Relaxed structures from a DFT study of C on Si's site next to F on O's site in SiO2 (P3221)

They can include metastable forms, forms that only their symmetry keeps from distorting, and reference structures, such as a clean host or a free molecule. Many lattices were held, and may come from another functional. Learned potentials proposed many of the starting structures, and made any amorphous part.

A supercell with the defect (1 C, 1 F, 47 O and 23 Si atoms, charge -1), relaxed in r2SCAN:
72
Lattice="0 -8.5203 -5.416 0 8.5203 -5.416 9.8384 0 -5.416" pbc="T T T"
Si 8.809 2.135 -14.258
O 8.253 0.69 -13.802
O 6.535 -1.197 -13.507
O 9.03 3.05 -12.987
Si 7.315 -0.027 -12.726
Si 9.664 -4.281 -12.631
Si 9.366 4.585 -12.275
O 8.643 -3.178 -12.046
O 6.288 1.029 -12.043
O 3.215 -0.728 -11.689
O 5.71 3.544 -11.552
O 8.217 -0.64 -11.535
Si 8.561 -2.067 -10.873
Si 3.735 -2.007 -10.865
Si 6.218 2.159 -10.882
C 8.856 6.194 -10.941
O 7.649 2.344 -10.156
O 2.779 2.588 -10.146
O 7.708 5.835 -10.114
O 9.833 6.699 -10.077
O 5 -1.534 -9.991
O 7.735 -5.788 -9.918
O 2.567 -2.521 -9.876
O 7.405 -2.471 -9.839
O 5.188 1.69 -9.729
O 0.342 1.806 -9.647
Si 6.378 6.21 -9.262
Si 1.178 -2.269 -9.086
Si 6.082 -2.181 -8.97
Si 8.694 1.894 -8.997
Si 3.786 2.031 -9.014
O 5.882 4.859 -8.5
O 5.452 -3.555 -8.405
O 0.817 -3.63 -8.301
O 8.238 0.53 -8.27
O 3.254 0.681 -8.316
O 1.344 -1.064 -7.999
O 3.746 -5.4 -7.861
O 8.79 3.06 -7.877
O 3.955 3.181 -7.898
O 6.299 -1.127 -7.769
F 7.9 -3.455 -7.46
Si 5.021 4.227 -7.286
Si 4.687 -4.28 -7.187
Si 2.237 0.043 -7.226
Si 7.47 -0.254 -7.072
O 1.48 -7.28 -6.567
O 1.35 1.248 -6.602
O 4.193 5.339 -6.462
O 3.727 -3.234 -6.421
O 8.521 -1.182 -6.29
O 6.026 3.419 -6.319
O 3.09 -0.693 -6.051
O 6.774 0.851 -6.112
O 0.745 -4.833 -6.006
O 0.56 3.808 -5.743
Si 1.33 -6.197 -5.383
Si 1.201 2.365 -5.411
Si 3.647 -2.038 -5.332
Si 6.442 2.223 -5.321
O 5.148 -1.791 -4.779
O 2.704 2.578 -4.815
O 0.154 -1.947 -4.743
O 0.3 1.659 -4.253
O 5.213 1.917 -4.314
O 2.638 -2.482 -4.135
Si 3.74 2.082 -3.684
Si 1.158 -2.192 -3.503
O 3.291 0.667 -3.055
O 1.232 -0.842 -2.632
O 0.64 -3.342 -2.528
Si 2.309 0.088 -1.912

A supercell with the defect (1 C, 1 F, 47 O and 23 Si atoms, charge -1), relaxed in PBEsol:
72
Lattice="0 -8.5203 -5.416 0 8.5203 -5.416 9.8384 0 -5.416" pbc="T T T"
Si 8.803 2.148 -14.237
O 8.241 0.677 -13.84
O 6.535 -1.224 -13.484
O 8.973 3.033 -12.924
Si 7.314 -0.024 -12.732
Si 9.663 -4.284 -12.626
Si 9.349 4.595 -12.269
O 8.637 -3.153 -12.081
O 6.275 1.037 -12.059
O 3.207 -0.682 -11.658
O 8.236 -0.604 -11.529
O 5.721 3.563 -11.54
Si 8.575 -2.051 -10.886
Si 3.735 -1.991 -10.869
Si 6.23 2.164 -10.881
C 8.84 6.188 -10.936
O 7.672 2.35 -10.164
O 2.806 2.596 -10.172
O 7.713 5.801 -10.117
O 9.828 6.682 -10.08
O 5.019 -1.524 -10.007
O 7.754 -5.757 -9.924
O 2.579 -2.532 -9.871
O 7.419 -2.473 -9.85
O 5.212 1.68 -9.712
O 0.369 1.832 -9.591
Si 6.38 6.198 -9.263
Si 1.179 -2.289 -9.086
Si 6.091 -2.19 -8.975
Si 8.709 1.884 -8.994
Si 3.791 2.02 -9.019
O 5.871 4.831 -8.526
O 5.447 -3.574 -8.429
O 0.836 -3.668 -8.31
O 8.252 0.501 -8.286
O 3.247 0.653 -8.345
O 1.323 -1.082 -7.988
O 8.779 3.04 -7.85
O 3.934 3.16 -7.878
O 3.733 -5.416 -7.84
O 6.276 -1.13 -7.762
F 7.897 -3.421 -7.504
Si 5.004 4.229 -7.291
Si 4.685 -4.282 -7.187
Si 2.228 0.04 -7.232
Si 7.464 -0.257 -7.075
O 1.434 -7.266 -6.569
O 1.341 1.261 -6.621
O 4.165 5.369 -6.504
O 3.717 -3.224 -6.431
O 8.506 -1.185 -6.269
O 6.013 3.452 -6.293
O 6.774 0.871 -6.128
O 0.736 -4.804 -5.971
O 3.09 -0.674 -6.042
O 0.574 3.833 -5.737
Si 1.329 -6.183 -5.368
Si 1.212 2.379 -5.417
Si 3.652 -2.028 -5.331
Si 6.448 2.238 -5.313
O 0.182 -1.935 -4.766
O 5.164 -1.769 -4.791
O 2.73 2.596 -4.838
O 5.231 1.899 -4.288
O 0.33 1.658 -4.24
O 2.658 -2.484 -4.116
Si 3.74 2.077 -3.683
Si 1.161 -2.207 -3.501
O 3.262 0.654 -3.072
O 0.634 -3.389 -2.558
O 1.203 -0.867 -2.594
Si 2.284 0.097 -1.903

A supercell with the defect (1 C, 1 F, 47 O and 23 Si atoms, charge -1), relaxed in RPBE:
72
Lattice="0 -8.5203 -5.416 0 8.5203 -5.416 9.8384 0 -5.416" pbc="T T T"
Si 8.795 2.119 -14.252
O 8.208 0.644 -13.87
O 6.484 -1.242 -13.444
O 8.972 2.996 -12.929
Si 7.284 -0.025 -12.729
Si 9.654 -4.278 -12.627
Si 9.35 4.577 -12.282
O 8.639 -3.127 -12.089
O 6.247 1.057 -12.07
O 3.199 -0.627 -11.593
O 8.218 -0.576 -11.512
O 5.698 3.586 -11.528
Si 3.746 -1.974 -10.872
Si 8.606 -2.024 -10.884
Si 6.222 2.181 -10.88
C 8.876 6.214 -10.932
O 7.678 2.378 -10.179
O 2.807 2.582 -10.184
O 5.098 -1.544 -10.089
O 7.782 5.802 -10.031
O 7.76 -5.756 -9.946
O 2.641 -2.524 -9.809
O 7.502 -2.481 -9.795
O 5.226 1.679 -9.69
O 0.366 1.792 -9.605
Si 6.395 6.182 -9.245
Si 1.205 -2.288 -9.074
Si 6.117 -2.205 -8.994
Si 8.702 1.892 -8.998
Si 3.785 2.002 -9.017
O 5.441 -3.592 -8.47
O 5.856 4.804 -8.532
O 3.253 0.616 -8.359
O 0.823 -3.686 -8.337
O 8.243 0.489 -8.316
O 1.317 -1.107 -7.935
O 3.899 3.139 -7.86
O 3.714 -5.425 -7.834
O 6.252 -1.139 -7.77
O 8.755 3.037 -7.831
F 7.844 -3.478 -7.414
Si 4.958 4.238 -7.291
Si 4.674 -4.275 -7.206
Si 2.238 0.032 -7.217
Si 7.437 -0.245 -7.091
O 1.401 -7.249 -6.606
O 1.341 1.261 -6.627
O 4.081 5.401 -6.566
O 3.703 -3.193 -6.474
O 8.474 -1.14 -6.23
O 6.721 0.912 -6.19
O 5.955 3.511 -6.235
O 0.731 -4.786 -5.959
O 3.12 -0.641 -6.009
O 0.603 3.846 -5.758
Si 1.319 -6.185 -5.377
Si 1.226 2.383 -5.421
Si 3.678 -2.023 -5.335
Si 6.428 2.255 -5.316
O 0.24 -1.88 -4.808
O 5.207 -1.781 -4.819
O 2.754 2.595 -4.85
O 0.071 6.729 -4.708
O 5.247 1.868 -4.258
O 0.337 1.673 -4.234
O 2.695 -2.506 -4.11
Si 3.744 2.058 -3.677
Si 1.181 -2.22 -3.52
O 3.26 0.627 -3.074
O 0.591 -3.424 -2.632
O 1.217 -0.918 -2.551
Si 2.278 0.094 -1.888
